Relaxed surfaces of CeCoC2 (Amm2)

Miller indices refer to the conventional cell with roughly a = 3.8 Å, b = 4.5 Å, c = 6.1 Å. A slab's termination, or an adsorbate's site, needn't be the most stable one. Unless it was free, the lattice is the bulk crystal's, which may come from another functional.

A (111) slab with C added as an adsorbate (C13Ce6Co6), relaxed in RPBE with the first 10 atoms held:
25
Lattice="5.9277 0 0 2.3864 6.6812 0 0 0 22.022" pbc="T T F"
C 3.096 1.791 6.97
C 7.253 5.132 6.97
C 1.862 2.139 7.392
C 6.019 5.479 7.392
Ce 5.343 0.871 7.454
Ce 3.572 4.212 7.454
Co 2.375 0.203 7.802
Co 6.532 3.543 7.802
C 5.277 2.942 9.157
C 3.506 6.283 9.157
C 0.079 0.024 9.967
C 4.257 3.383 9.994
Ce 6.064 5.394 10.023
Ce 1.868 2.006 10.131
Co 4.849 1.507 10.424
Co 3.135 4.881 10.538
C 3.619 0.895 11.808
C 1.835 4.315 11.892
Co 1.094 2.631 12.46
C 6.498 4.511 12.474
Co 5.21 5.906 12.572
C 2.358 1.211 12.707
Ce 4.162 3.265 12.745
Ce 8.169 6.669 12.775
C 3.608 0.879 13.395

A (111) slab with C added as an adsorbate (C13Ce6Co6), relaxed in RPBE with the first 10 atoms held:
25
Lattice="5.9277 0 0 2.3864 6.6812 0 0 0 22.022" pbc="T T F"
C 3.096 1.791 6.97
C 7.253 5.132 6.97
C 1.862 2.139 7.392
C 6.019 5.479 7.392
Ce 5.343 0.871 7.454
Ce 3.572 4.212 7.454
Co 2.375 0.203 7.802
Co 6.532 3.543 7.802
C 5.277 2.942 9.157
C 3.506 6.283 9.157
C 0.09 0.031 9.987
Ce 1.882 2.064 10.019
C 4.244 3.377 9.986
Ce 6.017 5.381 10.127
Co 3.054 4.856 10.425
Co 4.9 1.527 10.505
C 3.625 0.906 11.841
C 1.909 4.316 11.92
Co 1.11 2.544 12.328
C 2.406 1.192 12.474
Ce 4.079 3.287 12.727
Co 5.25 6.034 12.735
Ce 2.453 6.626 12.737
C 6.728 4.499 12.767
C 5.869 4.659 13.826

A (111) slab with CH3 added as an adsorbate (C13Ce6Co6H3), relaxed in RPBE with the first 10 atoms held:
28
Lattice="5.9277 0 0 2.3864 6.6812 0 0 0 22.022" pbc="T T F"
C 3.096 1.791 6.97
C 7.253 5.132 6.97
C 1.862 2.139 7.392
C 6.019 5.479 7.392
Ce 5.343 0.871 7.454
Ce 3.572 4.212 7.454
Co 2.375 0.203 7.802
Co 6.532 3.543 7.802
C 5.277 2.942 9.157
C 3.506 6.283 9.157
C 0.086 0.029 9.991
C 4.233 3.359 9.984
Ce 1.831 2.082 10.097
Ce 6.01 5.404 10.059
Co 4.788 1.495 10.399
Co 3.067 4.849 10.461
C 3.588 0.963 11.834
C 1.829 4.204 11.87
C 2.386 1.172 12.524
C 6.552 4.504 12.519
Co 5.281 5.941 12.516
Ce 5.916 0.034 12.685
Ce 4.191 3.31 12.694
Co 1.12 2.644 12.867
C 6.048 2.018 14.597
H 4.946 1.864 14.753
H 0.572 1.113 15.065
H 6.312 2.833 15.294

A (111) slab with CH3 added as an adsorbate (C13Ce6Co6H3), relaxed in RPBE with the first 14 atoms held:
28
Lattice="5.9277 0 0 2.3864 6.6812 0 0 0 22.022" pbc="T T F"
Co 1.123 2.612 6.906
Ce 4.126 3.315 6.878
Co 5.28 5.952 6.906
Ce 8.283 6.655 6.878
C 2.35 1.15 6.994
C 6.507 4.49 6.994
C 3.577 0.927 7.658
C 1.807 4.268 7.658
Co 4.734 1.467 9.157
Co 2.964 4.808 9.157
Ce 1.771 2.069 9.448
Ce 5.928 5.41 9.448
C 4.192 3.33 9.563
C 2.422 6.67 9.563
C 5.222 2.915 10.412
C 3.468 6.272 10.399
Co 6.502 3.501 11.736
Co 2.347 0.218 11.751
Ce 3.515 4.172 12.047
Ce 5.305 0.846 12.054
C 1.817 2.062 12.168
C 5.953 5.452 12.173
C 7.203 5.107 12.562
C 2.981 1.726 12.886
C 3.202 1.756 14.4
H 4.13 1.24 14.718
H 3.273 2.787 14.804
H 2.38 1.265 14.95
